Relaxed surfaces of NiO (Fm-3m)

Miller indices refer to the conventional cell with roughly a = 4.2 Å. A slab's termination, or an adsorbate's site, needn't be the most stable one. Unless it was free, the lattice is the bulk crystal's, which may come from another functional.

A (100) slab with H added as an adsorbate (1 H, 16 Ni and 16 O atoms, net moment 0.8 μB), relaxed in r2SCAN with the first 16 atoms held:
33
Lattice="-5.8951 0 0 -2.9476 -5.8788 0 0 0 20.224" pbc="T T F"
Ni -7.369 -4.428 5.773
Ni -4.421 -4.428 5.773
O -5.895 -2.955 5.763
O -2.948 -2.955 5.763
Ni -4.421 -1.488 5.773
Ni -1.474 -1.488 5.773
O -5.895 -0.015 5.763
O -2.948 -0.015 5.763
O -7.369 -4.408 7.825
O -4.421 -4.408 7.825
Ni -5.895 -2.94 7.813
Ni -2.948 -2.94 7.813
O -4.421 -1.469 7.825
O -1.474 -1.469 7.825
Ni -2.948 -0.001 7.813
Ni 0 -0.001 7.813
O -8.818 -5.846 9.929
O -5.92 -5.846 9.929
Ni -7.367 -4.377 9.857
Ni -4.421 -4.388 9.938
O -5.916 -2.948 9.871
O -2.927 -2.948 9.872
Ni -4.423 -1.476 9.914
Ni -1.475 -1.477 9.914
O -4.423 -4.419 11.997
O -1.474 -1.485 11.964
O -4.422 -1.419 11.952
Ni -2.899 -0.041 11.985
Ni -0.05 -0.041 11.985
Ni -5.838 -2.894 12.078
Ni -3.007 -2.893 12.075
O -7.371 -4.41 12.394
H -7.369 -4.357 13.361

A (100) slab with H added as an adsorbate (1 H, 16 Ni and 16 O atoms, net moment 1 μB), relaxed in r2SCAN with the first 16 atoms held:
33
Lattice="-5.8951 0 0 -2.9476 -5.8788 0 0 0 20.224" pbc="T T F"
Ni -7.369 -4.428 5.773
Ni -4.421 -4.428 5.773
O -5.895 -2.955 5.763
O -2.948 -2.955 5.763
Ni -4.421 -1.488 5.773
Ni -1.474 -1.488 5.773
O -5.895 -0.015 5.763
O -2.948 -0.015 5.763
O -7.369 -4.408 7.825
O -4.421 -4.408 7.825
Ni -5.895 -2.94 7.813
Ni -2.948 -2.94 7.813
O -4.421 -1.469 7.825
O -1.474 -1.469 7.825
Ni -2.948 -0.001 7.813
Ni 0 -0.001 7.813
O -5.897 -5.866 9.9
O -2.949 -5.875 9.9
Ni -7.374 -4.397 9.906
Ni -4.42 -4.397 9.906
O -5.897 -2.933 9.896
O -2.95 -2.93 9.922
Ni -4.419 -1.464 9.904
Ni -1.48 -1.464 9.904
Ni -5.899 -5.863 11.947
Ni -2.951 -5.845 11.945
O -7.381 -4.381 11.94
O -4.417 -4.381 11.941
Ni -5.899 -2.912 11.941
O -4.417 -1.453 11.94
O -1.487 -1.453 11.94
Ni -2.951 -2.919 12.026
H -2.947 -2.919 13.448

A (100) slab (16 Ni and 16 O atoms), relaxed in HSE06+D4 with the first 16 atoms held:
32
Lattice="-5.8951 0 0 -2.9476 -5.8788 0 0 0 20.224" pbc="T T F"
Ni -7.369 -4.428 5.773
Ni -4.421 -4.428 5.773
O -5.895 -2.955 5.763
O -2.948 -2.955 5.763
Ni -4.421 -1.488 5.773
Ni -1.474 -1.488 5.773
O -5.895 -0.015 5.763
O -2.948 -0.015 5.763
O -7.369 -4.408 7.825
O -4.421 -4.408 7.825
Ni -5.895 -2.94 7.813
Ni -2.948 -2.94 7.813
O -4.421 -1.469 7.825
O -1.474 -1.469 7.825
Ni -2.948 -0.001 7.813
Ni 0 -0.001 7.813
O -5.895 -5.87 9.894
O -2.948 -5.87 9.894
Ni -7.369 -4.399 9.903
Ni -4.421 -4.399 9.903
O -5.895 -2.931 9.894
O -2.948 -2.931 9.894
Ni -4.421 -1.46 9.903
Ni -1.474 -1.46 9.903
Ni -5.895 -5.852 11.937
Ni -2.948 -5.852 11.937
Ni -5.895 -2.913 11.937
Ni -2.948 -2.913 11.937
O -7.369 -4.386 11.964
O -4.421 -4.386 11.964
O -4.421 -1.446 11.964
O -1.474 -1.446 11.964

A (100) slab with H added as an adsorbate (1 H, 16 Ni and 16 O atoms, net moment 1 μB), relaxed in HSE06+D4 with the first 16 atoms held:
33
Lattice="-5.8951 0 0 -2.9476 -5.8788 0 0 0 20.224" pbc="T T F"
Ni -7.369 -4.428 5.773
Ni -4.421 -4.428 5.773
O -5.895 -2.955 5.763
O -2.948 -2.955 5.763
Ni -4.421 -1.488 5.773
Ni -1.474 -1.488 5.773
O -5.895 -0.015 5.763
O -2.948 -0.015 5.763
O -7.369 -4.408 7.825
O -4.421 -4.408 7.825
Ni -5.895 -2.94 7.813
Ni -2.948 -2.94 7.813
O -4.421 -1.469 7.825
O -1.474 -1.469 7.825
Ni -2.948 -0.001 7.813
Ni 0 -0.001 7.813
O -5.896 -5.868 9.894
O -2.949 -5.876 9.894
Ni -7.373 -4.399 9.9
Ni -4.42 -4.399 9.9
O -5.896 -2.934 9.891
O -2.949 -2.931 9.918
Ni -4.419 -1.465 9.898
Ni -1.478 -1.465 9.898
Ni -5.897 -5.868 11.932
Ni -2.949 -5.849 11.931
O -7.38 -4.384 11.945
O -4.414 -4.384 11.945
Ni -5.897 -2.916 11.928
O -4.415 -1.457 11.946
O -1.484 -1.458 11.946
Ni -2.949 -2.923 12.001
H -2.949 -2.927 13.423

A (100) slab with H added as an adsorbate (1 H, 16 Ni and 16 O atoms, net moment 1 μB), relaxed in HSE06+D4 with the first 16 atoms held:
33
Lattice="-5.8951 0 0 -2.9476 -5.8788 0 0 0 20.224" pbc="T T F"
Ni -7.369 -4.428 5.773
Ni -4.421 -4.428 5.773
O -5.895 -2.955 5.763
O -2.948 -2.955 5.763
Ni -4.421 -1.488 5.773
Ni -1.474 -1.488 5.773
O -5.895 -0.015 5.763
O -2.948 -0.015 5.763
O -7.369 -4.408 7.825
O -4.421 -4.408 7.825
Ni -5.895 -2.94 7.813
Ni -2.948 -2.94 7.813
O -4.421 -1.469 7.825
O -1.474 -1.469 7.825
Ni -2.948 -0.001 7.813
Ni 0 -0.001 7.813
Ni -7.344 -4.375 9.84
O -5.909 -2.945 9.794
O -5.921 -5.854 9.922
O -8.814 -5.84 9.935
Ni -4.44 -4.387 9.934
O -2.923 -2.96 9.927
Ni -4.444 -1.482 9.915
Ni -1.453 -1.487 9.913
O -4.394 -4.445 11.999
Ni -3.028 -2.89 11.961
O -1.525 -1.48 11.964
O -4.395 -1.408 11.964
Ni -0.059 -0.076 11.972
Ni -2.908 -0.018 11.955
Ni -5.859 -2.902 12.23
O -7.431 -4.436 12.374
H -7.359 -4.36 13.333
